Relaxed structures from a DFT study of Al on N's site in a stack of amorphous HfO2 between TiN(001) electrodes

They can include metastable forms and reference structures, such as a clean host or a free molecule. Learned potentials proposed many of the starting structures, and made any amorphous part.

A periodic cell (AlHf53N64O106Ti65), relaxed in r2SCAN:
289
Lattice="10.79 0 0 0 10.79 0 -0.3902 -0.1193 27.2244" pbc="T T T"
Ti 5.719 5.709 0.031
N 1.166 6.926 0.042
N 0.339 0.304 0.07
Ti 2.416 0.706 0.05
N 4.495 1.151 0.069
Ti 6.556 1.662 0.069
N 8.639 1.982 0.069
Ti 10.707 2.308 0.096
Ti 8.179 4.052 0.067
Ti 1.625 4.908 0.059
N 7.786 6.139 0.061
Ti 9.863 6.54 0.097
Ti 3.261 7.326 0.063
Ti 7.328 8.135 0.068
Ti 0.771 9.025 0.103
Ti 4.881 9.876 0.086
Ti 9.089 10.768 0.118
N 2.422 0.728 2.139
N 6.565 1.571 2.15
Ti 8.643 1.977 2.148
N 10.722 2.384 2.142
Ti 2.016 2.787 2.103
N 4.076 3.222 2.094
Ti 6.146 3.63 2.123
N 8.221 4.054 2.146
Ti 10.312 4.47 2.095
N 1.592 4.867 2.128
Ti 3.646 5.29 2.115
N 5.729 5.709 2.108
Ti 7.801 6.131 2.145
N 9.88 6.538 2.149
Ti 1.17 6.937 2.149
N 3.249 7.363 2.118
Ti 5.335 7.784 2.137
N 7.392 8.207 2.13
Ti 9.464 8.612 2.089
Ti 2.835 9.444 2.065
N 4.904 9.861 2.144
Ti 6.968 10.302 2.075
Ti 0.341 0.322 2.171
Ti 4.499 1.151 2.154
N 0.76 9.025 2.158
N 9.058 10.701 2.158
Ti 10.727 2.393 4.249
N 2.014 2.806 4.25
Ti 4.077 3.225 4.217
N 10.309 4.467 4.226
Ti 1.602 4.87 4.248
N 3.668 5.289 4.249
N 7.816 6.129 4.248
N 1.18 6.958 4.238
Ti 3.258 7.377 4.226
N 5.328 7.79 4.225
Ti 7.403 8.218 4.247
N 2.841 9.447 4.247
N 6.99 10.279 4.243
N 0.351 0.315 4.27
Ti 2.431 0.73 4.279
N 4.498 1.156 4.265
Ti 6.577 1.554 4.295
N 8.647 1.977 4.274
N 6.151 3.636 4.255
Ti 8.236 4.047 4.26
Ti 5.734 5.71 4.258
Ti 9.887 6.545 4.258
N 9.481 8.62 4.251
Ti 0.773 9.039 4.253
Ti 4.909 9.867 4.25
Ti 9.059 10.692 4.282
Ti 6.15 3.636 6.32
Ti 10.324 4.481 6.328
N 5.744 5.713 6.338
N 9.902 6.543 6.347
Ti 1.181 6.975 6.321
N 3.262 7.374 6.346
Ti 5.338 7.787 6.306
N 7.419 8.206 6.343
Ti 0.356 0.314 6.368
N 2.43 0.734 6.36
Ti 4.51 1.161 6.38
N 6.58 1.564 6.382
Ti 8.65 1.984 6.409
N -0.061 2.395 6.361
Ti 2.004 2.794 6.391
N 4.082 3.227 6.45
N 8.238 4.049 6.355
N 1.598 4.89 6.356
Ti 3.676 5.308 6.382
Ti 7.818 6.113 6.368
Ti 9.514 8.621 6.387
N 0.774 9.037 6.354
Ti 2.832 9.446 6.422
N 4.926 9.865 6.355
Ti 7.004 10.284 6.388
N 9.073 10.695 6.383
Ti 2.419 0.732 8.409
Ti 6.59 1.429 8.437
Ti -0.08 2.435 8.439
Ti 8.394 4.059 8.4
N 10.33 4.48 8.434
Ti 1.532 4.95 8.425
Ti 5.699 5.844 8.383
Ti 9.958 6.524 8.407
Ti 3.277 7.352 8.414
N 5.348 7.788 8.421
Ti 7.426 8.232 8.395
Ti 0.778 8.99 8.408
Ti 4.979 9.806 8.405
Ti 9.103 10.691 8.449
N 4.51 1.21 8.539
N 2.029 2.834 8.54
Al 3.992 3.236 8.471
N 3.681 5.26 8.547
N 7.813 6.097 8.494
N 1.198 6.971 8.454
N 2.87 9.44 8.534
N 0.38 0.334 8.562
N 8.62 1.99 8.65
N 9.534 8.621 8.588
N 7.02 10.251 8.573
O 5.748 5.592 10.419
O -0.095 2.389 10.472
O 8.217 4.053 10.52
O 7.643 8.165 10.491
O 0.81 9.232 10.545
O 2.51 0.682 10.6
O 6.627 1.387 10.56
Ti 2.117 2.868 10.623
O 1.672 4.936 10.628
Hf 7.682 5.994 10.61
O 9.838 6.49 10.552
O 4.865 10.093 10.567
O 9.128 10.705 10.636
O 3.395 7.344 10.716
Hf 2.937 9.274 10.661
Hf 4.529 1.545 10.817
Hf 3.809 5.253 10.842
Hf 8.55 2.146 10.89
Hf 9.705 8.536 11.072
Hf 0.412 0.529 11.181
Hf 6.812 9.946 11.28
O 3.918 3.378 11.863
Hf 0.415 5.688 12.085
O 1.473 1.704 12.578
O 7.65 6.239 12.65
O 5.83 8.612 12.576
O 8.451 9.15 12.617
O 9.607 1.704 12.684
O 10.393 7.511 12.712
O 2.724 9.305 12.765
O 7.141 0.379 12.873
O 4.467 1.002 12.85
O 6.647 3.408 12.931
O 4.325 5.764 12.922
O 0.1 10.147 12.884
O 9.879 4.44 12.983
O 1.874 6.811 13.147
O 1.621 4.383 13.282
Hf 4.112 7.726 13.41
Hf 2.762 0.463 13.75
Hf 4.835 3.855 13.754
Hf 7.887 4.617 13.838
Hf 7.386 7.873 13.85
Hf 9.062 0.06 13.883
Hf 0.369 2.882 13.96
Hf 0.843 8.458 14.08
Hf 6.013 0.584 14.58
O 5.643 7.42 14.784
O 4.362 10.097 14.77
O 2.22 2.023 14.931
Hf 2.008 5.636 14.906
O 6.186 4.84 15.014
O 7.457 9.583 14.969
O 7.875 1.36 15.061
O 4.986 2.25 15.111
O 2.932 7.706 15.129
O 10.004 9.424 15.211
O 1.79 10.033 15.214
O 10.47 1.338 15.253
O 8.207 6.517 15.31
O 8.917 3.901 15.394
O 3.542 4.435 15.394
O 0.33 6.866 15.451
O 0.614 4.334 15.578
Hf 9.872 5.448 16.411
Hf 3.431 2.597 16.492
Hf 6.17 6.301 16.462
Hf 3.63 9.313 16.476
Hf 8.902 2.262 16.601
Hf 0.325 10.516 16.611
O 6.151 -0.044 16.707
Hf 7.853 9.629 16.99
O 3.289 0.625 17.098
O 4.689 7.699 17.175
O 9.227 0.367 17.282
O 7.292 2.421 17.664
O 10.104 3.593 17.702
O 7.589 5.271 17.71
O 1.886 9.264 17.739
O 4.959 5.219 17.788
O 1.932 6.38 17.836
O 7.153 7.845 17.823
O 0.929 1.054 18.048
O 4.859 2.543 17.974
O 2.304 3.539 17.955
O 10.077 9.099 17.969
O 9.991 6.445 18.245
O 4.427 9.832 18.492
Hf 5.835 0.843 18.604
Hf 6.299 3.857 18.675
Hf 0.749 7.742 18.666
Hf 3.172 5.208 18.847
O 7.486 10.436 18.869
Hf 2.614 0.1 19.018
Hf 0.613 2.846 19.086
Hf 5.26 8.053 19.113
Hf 8.261 6.472 19.402
Hf 9.461 10.355 19.581
O 9.664 1.566 19.734
O 6.736 2.108 20.046
O 3.724 7.007 19.992
O 6.338 6.617 20.104
O 0.64 9.984 20.098
O 4.362 0.999 20.166
O 4.636 4.209 20.217
O 7.56 4.521 20.228
O 8.594 8.455 20.173
O 1.881 1.603 20.389
O 2.006 4.335 20.378
O 10.287 3.781 20.546
O 1.063 7.09 20.53
O 5.902 9.297 20.632
Hf 8.46 2.771 20.822
O 3.006 9.624 20.759
O 9.312 6.204 21.197
Hf 3.388 2.835 21.439
Hf 0.415 5.304 21.521
Hf 5.691 5.342 21.663
Hf 1.46 -0.052 21.816
Hf 2.738 7.606 21.808
Hf 7.615 9.045 21.842
Hf 4.669 10.429 21.799
O 9.031 10.601 21.779
O 3.244 0.948 22.535
O 8.374 2.355 22.742
O 4.931 3.488 22.681
O 4.151 6.168 22.693
O 6.624 7.236 22.659
O 4.212 8.68 22.819
O 2.189 3.523 22.935
O 1.695 6.182 22.865
O 1.661 9.104 22.936
O 0.517 1.19 23.043
O 7.04 4.769 23.009
O 6.401 10.368 22.952
O 10.041 4.778 23.127
Hf 8.511 6.178 23.066
O 8.969 8.186 23.1
Hf 9.409 0.997 23.573
Hf 2.951 5.221 24.315
Hf 5.169 7.548 24.304
Hf 1.716 2.371 24.64
Hf 5.926 3.59 24.576
O 8.567 10.513 24.941
O 5.129 5.545 25.004
O 3.081 7.246 25.004
Hf 2.338 9.273 24.958
O 6.121 1.615 25.076
O 10.349 2.297 25.053
O 3.61 3.296 25.097
Hf 9.842 4.312 25.114
O 9.258 6.386 25.056
O 6.944 8.275 25.124
Hf 9.219 8.467 25.11
O 4.551 9.538 25.148
Hf 6.399 10.442 25.063
O 2.136 0.5 25.171
O 7.853 3.894 25.24
O 1.195 4.537 25.161
O 0.351 8.922 25.23
N 1.62 2.635 27.091
N 5.738 3.552 27.092
N 2.445 9.291 27.134
Ti 3.684 3.087 27.221
N 9.911 4.33 27.219
N 3.255 5.176 27.196
N 4.932 7.649 27.207
N 9.055 8.514 27.217
N 6.58 10.21 27.183

A periodic cell (Hf53N65O106Ti65), relaxed in r2SCAN:
289
Lattice="10.79 0 0 0 10.79 0 -0.3902 -0.1193 27.2244" pbc="T T T"
Ti 2.412 0.714 0.04
Ti 5.713 5.714 0.02
N 1.159 6.934 0.033
Ti 3.251 7.338 0.047
N 0.33 0.31 0.062
N 4.489 1.159 0.052
Ti 6.546 1.671 0.062
N 8.634 1.987 0.07
Ti 10.703 2.312 0.088
Ti 8.168 4.063 0.057
Ti 1.622 4.916 0.052
N 7.78 6.145 0.056
Ti 9.854 6.546 0.087
Ti 7.329 8.141 0.06
Ti 0.764 9.034 0.097
Ti 4.879 9.883 0.075
Ti 9.081 10.771 0.109
N 2.412 0.735 2.122
Ti 4.489 1.155 2.136
N 6.556 1.579 2.137
N 10.711 2.393 2.129
Ti 2.006 2.799 2.098
N 4.065 3.231 2.072
Ti 6.138 3.637 2.092
N 8.213 4.064 2.138
Ti 10.298 4.479 2.09
N 1.583 4.878 2.109
Ti 3.639 5.305 2.103
N 5.721 5.719 2.096
Ti 7.793 6.136 2.145
N 9.871 6.546 2.144
Ti 1.161 6.947 2.141
N 3.242 7.371 2.109
Ti 5.325 7.795 2.129
N 7.382 8.214 2.121
Ti 9.453 8.615 2.085
Ti 2.83 9.445 2.06
N 4.894 9.869 2.132
Ti 6.957 10.311 2.069
N 9.048 10.709 2.146
Ti 0.335 0.329 2.162
Ti 8.631 1.991 2.153
N 0.751 9.034 2.15
N 4.486 1.158 4.238
Ti 10.708 2.403 4.231
N 1.996 2.817 4.209
Ti 4.069 3.241 4.207
N 6.144 3.65 4.231
N 10.298 4.476 4.225
Ti 1.581 4.884 4.213
N 3.654 5.307 4.22
Ti 5.728 5.727 4.239
N 7.807 6.139 4.247
N 1.167 6.967 4.234
Ti 3.239 7.389 4.225
N 5.316 7.8 4.214
Ti 7.4 8.229 4.245
N 9.469 8.63 4.244
Ti 0.753 9.047 4.244
N 2.827 9.456 4.234
Ti 4.901 9.869 4.235
N 6.979 10.289 4.229
N 0.337 0.326 4.261
Ti 2.415 0.732 4.254
Ti 6.564 1.563 4.266
N 8.635 1.988 4.265
Ti 8.226 4.061 4.262
Ti 9.877 6.554 4.259
Ti 9.049 10.701 4.272
Ti 4.494 1.181 6.338
Ti 1.991 2.812 6.31
N 4.071 3.24 6.291
Ti 6.14 3.649 6.297
Ti 10.309 4.49 6.334
Ti 3.664 5.311 6.332
N 5.729 5.728 6.336
Ti 1.167 6.982 6.318
N 3.244 7.384 6.343
Ti 5.317 7.797 6.295
N 7.406 8.216 6.343
N 4.907 9.878 6.341
Ti 0.339 0.331 6.356
N 2.414 0.752 6.353
N 6.562 1.573 6.369
Ti 8.617 1.999 6.38
N -0.081 2.407 6.376
N 8.225 4.059 6.369
N 1.584 4.897 6.364
Ti 7.805 6.12 6.364
N 9.888 6.553 6.357
Ti 9.506 8.63 6.378
N 0.758 9.051 6.351
Ti 2.815 9.462 6.399
Ti 6.987 10.297 6.368
N 9.056 10.71 6.386
Ti 2.417 0.781 8.417
N 1.982 2.833 8.434
Ti 3.964 3.263 8.381
Ti 8.378 4.043 8.434
N 10.313 4.48 8.449
Ti 5.668 5.879 8.415
Ti 9.959 6.543 8.431
N 1.179 6.982 8.433
Ti 3.231 7.346 8.407
N 5.331 7.813 8.383
Ti 7.422 8.255 8.398
Ti 0.755 9.039 8.411
Ti 4.939 9.831 8.4
N 0.357 0.354 8.533
N 4.476 1.171 8.502
Ti 6.545 1.421 8.454
Ti -0.048 2.435 8.5
Ti 1.554 4.912 8.524
N 3.644 5.336 8.504
N 7.794 6.103 8.5
N 2.849 9.44 8.531
N 6.996 10.265 8.529
Ti 9.066 10.728 8.469
N 8.565 2.002 8.598
N 9.523 8.641 8.552
N 4.761 3.417 10.011
O 5.723 5.852 10.433
O 10.453 2.306 10.479
O 8.13 4.028 10.493
O 9.836 6.528 10.543
O 7.655 8.197 10.479
O 0.812 9.278 10.511
O 4.852 10.061 10.53
O 2.515 0.67 10.57
O 6.565 1.289 10.57
O 1.76 5.053 10.588
Hf 7.672 6.015 10.632
O 9.071 10.722 10.636
O 3.416 7.356 10.739
Hf 2.944 9.257 10.689
Hf 4.472 1.635 10.931
Hf 3.862 5.048 10.959
Hf 8.426 2.133 11.112
Hf 9.734 8.586 11.148
Hf 0.466 0.617 11.197
Hf 6.788 9.94 11.293
Hf 0.497 5.664 12.045
O 3.897 3.275 12.236
O 5.824 8.643 12.621
O 8.418 9.114 12.647
O 1.442 1.485 12.749
O 7.667 6.233 12.665
O 10.435 7.469 12.72
O 7.255 0.434 12.845
O 9.63 1.725 12.783
O 2.708 9.331 12.791
O -0.021 10.045 12.762
O 4.609 0.843 12.864
O 6.797 3.353 12.939
O 9.909 4.414 12.931
O 4.402 5.734 12.946
O 1.939 6.812 13.139
O 1.617 4.398 13.306
Hf 4.121 7.697 13.39
Hf 2.873 0.474 13.843
Hf 7.999 4.612 13.834
Hf 9.097 0.028 13.891
Hf 4.938 3.849 13.854
Hf 7.394 7.847 13.88
Hf 0.433 2.847 13.974
Hf 0.879 8.451 14.052
Hf 6.065 0.544 14.564
O 5.657 7.37 14.793
O 4.419 10.056 14.829
Hf 2.05 5.626 14.906
O 2.249 2.041 14.987
O 7.471 9.58 14.979
O 7.898 1.341 15.093
O 4.995 2.186 15.119
O 6.321 4.805 15.078
O 2.964 7.697 15.132
O 10.044 9.415 15.207
O 1.812 10.037 15.211
O 10.499 1.322 15.299
O 8.269 6.537 15.335
O 9.006 3.896 15.4
O 3.607 4.438 15.427
O 0.383 6.859 15.444
O 0.684 4.329 15.624
Hf 9.941 5.446 16.422
Hf 3.457 2.602 16.527
Hf 6.218 6.287 16.481
Hf 3.649 9.271 16.496
Hf 8.931 2.254 16.602
Hf 0.349 10.511 16.613
O 6.188 -0.044 16.733
Hf 7.868 9.63 17.003
O 3.326 0.621 17.119
O 4.716 7.679 17.192
O 9.251 0.36 17.321
O 7.329 2.417 17.686
O 10.133 3.584 17.724
O 7.627 5.264 17.74
O 4.998 5.217 17.816
O 7.179 7.84 17.838
O 1.906 9.262 17.75
O 1.964 6.391 17.865
O 4.896 2.544 17.991
O 2.334 3.535 17.986
O 10.099 9.087 17.97
O 0.954 1.044 18.065
O 10.03 6.44 18.263
O 4.449 9.815 18.508
Hf 5.859 0.838 18.612
Hf 6.336 3.85 18.693
Hf 0.771 7.75 18.689
Hf 3.203 5.211 18.86
O 7.501 10.422 18.896
Hf 2.639 0.096 19.02
Hf 0.631 2.84 19.098
Hf 5.292 8.044 19.124
Hf 8.293 6.466 19.409
Hf 9.485 10.356 19.564
O 9.697 1.56 19.757
O 3.76 7 20.018
O 6.761 2.099 20.065
O 6.375 6.618 20.125
O 0.653 9.961 20.108
O 4.38 0.997 20.175
O 4.659 4.205 20.233
O 8.625 8.455 20.181
O 7.586 4.516 20.253
O 1.9 1.596 20.402
O 2.035 4.339 20.395
O 10.312 3.775 20.564
O 1.089 7.085 20.55
O 5.912 9.29 20.649
Hf 8.483 2.764 20.837
O 3.02 9.624 20.772
O 9.341 6.205 21.204
Hf 3.402 2.837 21.442
Hf 0.441 5.298 21.534
Hf 5.701 5.349 21.668
Hf 1.467 -0.049 21.812
Hf 2.753 7.606 21.815
Hf 7.631 9.051 21.835
Hf 4.678 10.435 21.804
O 9.045 10.608 21.794
O 3.254 0.951 22.548
O 4.937 3.491 22.693
O 4.163 6.173 22.708
O 6.635 7.247 22.672
O 8.386 2.362 22.761
O 4.217 8.687 22.835
O 2.189 3.533 22.933
O 1.706 6.189 22.885
O 1.664 9.108 22.94
O 0.526 1.197 23.044
O 7.045 4.779 23.021
O 6.414 10.375 22.956
O 10.05 4.778 23.133
Hf 8.523 6.182 23.06
O 8.979 8.189 23.101
Hf 9.415 0.987 23.568
Hf 2.953 5.227 24.324
Hf 5.177 7.551 24.305
Hf 1.711 2.372 24.622
Hf 5.927 3.596 24.575
Hf 2.341 9.279 24.944
O 5.13 5.55 25.012
O 3.083 7.254 25.013
O 8.569 10.517 24.951
O 6.121 1.62 25.075
O 10.352 2.297 25.057
O 3.606 3.296 25.093
Hf 9.84 4.309 25.109
O 9.257 6.388 25.056
O 6.947 8.284 25.13
Hf 9.219 8.469 25.104
Hf 6.4 10.451 25.056
O 2.132 0.504 25.17
O 7.855 3.894 25.242
O 1.192 4.534 25.162
O 0.35 8.929 25.228
O 4.552 9.548 25.151
N 1.612 2.639 27.09
N 5.733 3.56 27.077
N 2.44 9.299 27.13
Ti 3.679 3.091 27.199
N 9.905 4.337 27.216
N 3.246 5.184 27.181
N 4.929 7.657 27.204
N 9.05 8.521 27.214
N 6.576 10.216 27.179
